Relaxed surfaces of MgHgSi2As4 (I-4)

Miller indices refer to the conventional cell with roughly a = 6.0 Å, c = 11.0 Å. A slab's termination, or an adsorbate's site, needn't be the most stable one. Unless it was free, the lattice is the bulk crystal's, which may come from another functional.

A (110) slab (12 As, 3 Hg, 3 Mg and 6 Si atoms), relaxed in r2SCAN with the first 8 atoms held:
24
Lattice="6.8551 0 0 -1.7762 6.621 0 0 0 25.0717" pbc="T T F"
As -0.827 5.668 11.332
Hg 3.428 0 11.475
Si -0.888 3.31 11.475
As 3.706 2.641 11.617
As 0.299 2.579 13.382
Mg 0 0 13.561
Si 2.539 3.31 13.561
As 2.665 5.664 13.739
As 3.365 2.381 6.827
As -0.717 6.133 7.325
Hg 5.54 3.543 7.679
Si 3.209 0.374 7.815
As 2.851 5.808 9.197
Mg 2.581 3.178 9.274
Si -0.001 0.008 9.38
As 0.132 2.353 9.59
As 3.506 2.352 15.477
Si 1.621 6.614 15.666
Hg -0.772 3.104 15.79
As -0.63 5.844 15.815
Si 6.612 0.455 17.235
Mg 2.224 3.528 17.382
As 2.714 6.146 17.695
As 0.02 2.437 18.278

A (100) slab (16 As, 4 Hg, 4 Mg and 8 Si atoms), relaxed in r2SCAN:
32
Lattice="5.9005 0 0 0 10.8782 0 0 0 26.1722" pbc="T T F"
As 1.827 4.962 7.139
As 3.811 6.573 7.403
Si 5.878 5.592 8.723
Si 2.544 8.179 8.747
Hg 2.458 3.122 8.802
Mg 0.594 9.918 9.117
As 4.727 3.944 10.015
As 4.105 9.494 10.027
As 1.301 6.818 10.229
As 1.466 1.244 10.315
Mg 3.016 5.343 11.51
Si 0.015 2.658 11.583
Si 3.023 10.868 11.61
Hg 5.736 8.326 11.788
As 4.523 1.283 12.867
As 1.227 4.138 13.009
As 1.724 9.577 13.163
As 4.327 6.722 13.305
Hg 3.115 2.887 14.384
Si 5.827 5.429 14.562
Si 2.935 8.097 14.589
Mg 5.834 10.782 14.662
As 1.649 1.378 15.943
As 1.484 6.683 15.858
As 4.746 4.055 16.145
As 4.124 9.384 16.157
Mg 2.356 4.478 17.055
Si 2.973 0.153 17.449
Si 0.406 2.74 17.425
Hg 0.493 8.561 17.37
As 5.04 1.133 18.769
As 1.124 10.401 19.033

A (102) slab (24 As, 6 Hg, 6 Mg and 12 Si atoms), relaxed in r2SCAN with the first 16 atoms held:
48
Lattice="5.9005 0 0 0 16.05 0 0 0 24.6257" pbc="T T F"
As 1.501 3.672 11.159
Mg 2.95 1.517 11.333
Si 2.95 5.53 11.333
Si 2.95 9.542 11.333
Hg 2.95 13.555 11.333
As 1.248 15.598 11.336
As 1.702 7.536 11.37
As 1.45 11.363 11.467
As 4.451 9.528 13.159
Hg 0 3.361 13.333
As 4.198 5.404 13.335
Mg 0 7.373 13.333
Si 0 11.385 13.333
Si 0 15.398 13.333
As 4.652 13.391 13.37
As 4.4 1.169 13.466
As 1.321 8.168 6.857
As 0.932 3.844 7.093
As 1.698 11.867 7.122
As 1.372 15.602 7.416
Mg 2.382 5.901 7.698
Hg 2.608 2.007 7.784
Si 2.496 9.809 7.83
Si 2.618 13.772 8.082
Si 0.055 3.694 9.231
Hg 0.11 7.582 9.204
Mg 0.065 11.599 9.231
As 4.594 13.807 9.193
Si 0.025 15.773 9.325
As 4.66 1.692 9.383
As 4.376 5.494 9.403
As 4.222 9.674 9.376
As 1.505 15.382 15.175
Si 2.937 5.15 15.319
As 1.256 11.27 15.324
Si 3.014 1.184 15.427
As 1.691 3.177 15.41
As 1.533 7.088 15.434
Hg 3.023 9.28 15.395
Mg 3.019 13.267 15.476
Si 5.562 7.146 16.724
Mg 5.437 3.018 16.855
Si 5.413 11.097 16.857
Hg 5.386 15.079 16.927
As 4.242 5.34 17.272
As 3.883 1.08 17.557
As 4.608 9.051 17.641
As 4.281 12.791 17.764

A (101) slab (12 As, 3 Hg, 3 Mg and 6 Si atoms), relaxed in r2SCAN with the first 10 atoms held:
24
Lattice="5.9005 0 0 -2.9503 6.1877 0 0 0 29.0451" pbc="T T F"
Hg 0 5.765 11.512
As -1.501 3.734 12.347
Si 0 1.968 12.808
As 4.652 0.081 13.492
Si 2.95 4.358 14.105
As 1.501 2.544 14.541
Mg 2.95 0.561 15.402
As -1.702 4.886 16.041
Hg 0 2.952 16.698
As 4.4 0.921 17.533
As 1.689 0.62 7.364
As -1.253 2.901 8.052
Si -0.315 4.992 8.376
Si 0.046 1.099 8.908
As 1.684 5.349 9.437
Mg 3.044 3.231 10.069
As 1.26 1.54 10.9
Si 2.936 5.328 17.959
As 1.719 3.448 18.767
Si 3.037 1.566 19.35
As -1.36 5.862 19.656
Mg -0.37 3.58 20.274
Hg -0.242 0.506 21.173
As 3.772 2.1 21.535
